Relaxed structures: In0.5Ga0.5Sb/In0.625Al0.375Sb on In0.25Al0.75Sb(001)

Each layer is strained to the substrate's lattice, and an alloy is one quasirandom cell.

A superlattice of the two layers (Al7Ga12In29Sb48), relaxed in r2SCAN:
96
Lattice="8.8459 0 0 0 8.8459 0 0 0 38.6977" pbc="T T T"
Ga 4.434 4.439 0.79
Ga 8.831 4.442 0.784
Ga 4.438 8.827 0.798
In 8.831 8.833 0.796
Sb 2.209 4.427 2.238
Sb 2.316 0.003 2.347
Sb 6.631 4.497 2.302
Sb 6.531 8.763 2.411
Ga 6.593 6.594 3.928
In 6.596 2.244 3.977
In 2.256 2.253 3.984
In 2.247 6.599 3.98
Sb 8.729 6.631 5.478
Sb 0.002 2.206 5.611
Sb 4.537 6.531 5.598
Sb 4.428 2.317 5.731
In 8.808 4.463 7.235
In 4.463 8.806 7.241
In 8.799 8.798 7.238
Ga 4.467 4.467 7.25
Sb 2.31 4.531 8.773
Sb 6.54 4.427 8.889
Sb 2.208 8.737 8.88
Sb 6.631 0.002 8.996
In 2.243 2.245 10.404
Ga 6.599 2.247 10.425
Ga 2.246 6.599 10.412
Ga 6.605 6.605 10.418
Sb 0.001 6.538 11.849
Sb 4.428 6.631 11.948
Sb 8.746 2.312 11.951
Sb 4.521 2.209 12.051
Ga 4.456 4.455 13.483
Ga 8.807 4.461 13.477
Ga 4.463 8.808 13.489
In 8.811 8.813 13.49
Sb 2.209 4.429 14.9
Sb 6.63 4.528 15.025
Sb 2.316 8.845 15.007
Sb 6.533 8.738 15.13
In 2.252 2.25 16.642
In 6.599 2.243 16.655
In 2.243 6.6 16.651
Ga 6.596 6.598 16.682
Sb 8.761 6.631 18.202
Sb 0.009 2.209 18.284
Sb 4.502 6.537 18.309
Sb 4.419 2.308 18.393
Al 4.433 4.445 19.947
In 8.838 4.444 19.943
In 4.431 8.823 19.942
In 8.835 8.819 19.941
Sb 2.305 4.447 21.533
Sb 6.541 4.426 21.538
Sb 2.21 8.827 21.634
Sb 6.634 8.843 21.64
In 2.247 2.245 23.271
In 6.603 2.245 23.269
In 2.247 6.603 23.311
In 6.602 6.6 23.278
Sb 8.835 2.308 24.928
Sb 8.828 6.538 24.945
Sb 4.438 2.212 25.028
Sb 4.445 6.634 25.045
Al 4.461 0.004 26.529
In 8.803 0.004 26.525
Al 4.455 4.42 26.526
Al 8.806 4.419 26.526
Sb 2.209 4.422 27.946
Sb 2.303 0.001 28.044
Sb 6.629 4.421 28.107
Sb 6.536 0.002 28.202
In 2.244 2.245 29.683
Al 6.604 2.239 29.677
In 2.244 6.601 29.683
Al 6.604 6.606 29.677
Sb 8.76 2.213 31.219
Sb 8.761 6.633 31.223
Sb 4.513 2.304 31.319
Sb 4.512 6.542 31.323
In 4.45 0.003 32.921
In 8.818 0.003 32.919
Al 4.451 4.42 32.915
In 8.82 4.42 32.922
Sb 2.309 4.41 34.48
Sb 6.537 4.419 34.535
Sb 2.21 0.012 34.587
Sb 6.635 0.004 34.642
In 2.248 6.599 36.221
In 2.25 2.248 36.267
In 6.602 2.248 36.277
In 6.601 6.598 36.264
Sb 8.841 2.314 37.926
Sb 0.012 6.536 37.888
Sb 4.435 2.21 38.029
Sb 4.414 6.634 37.99
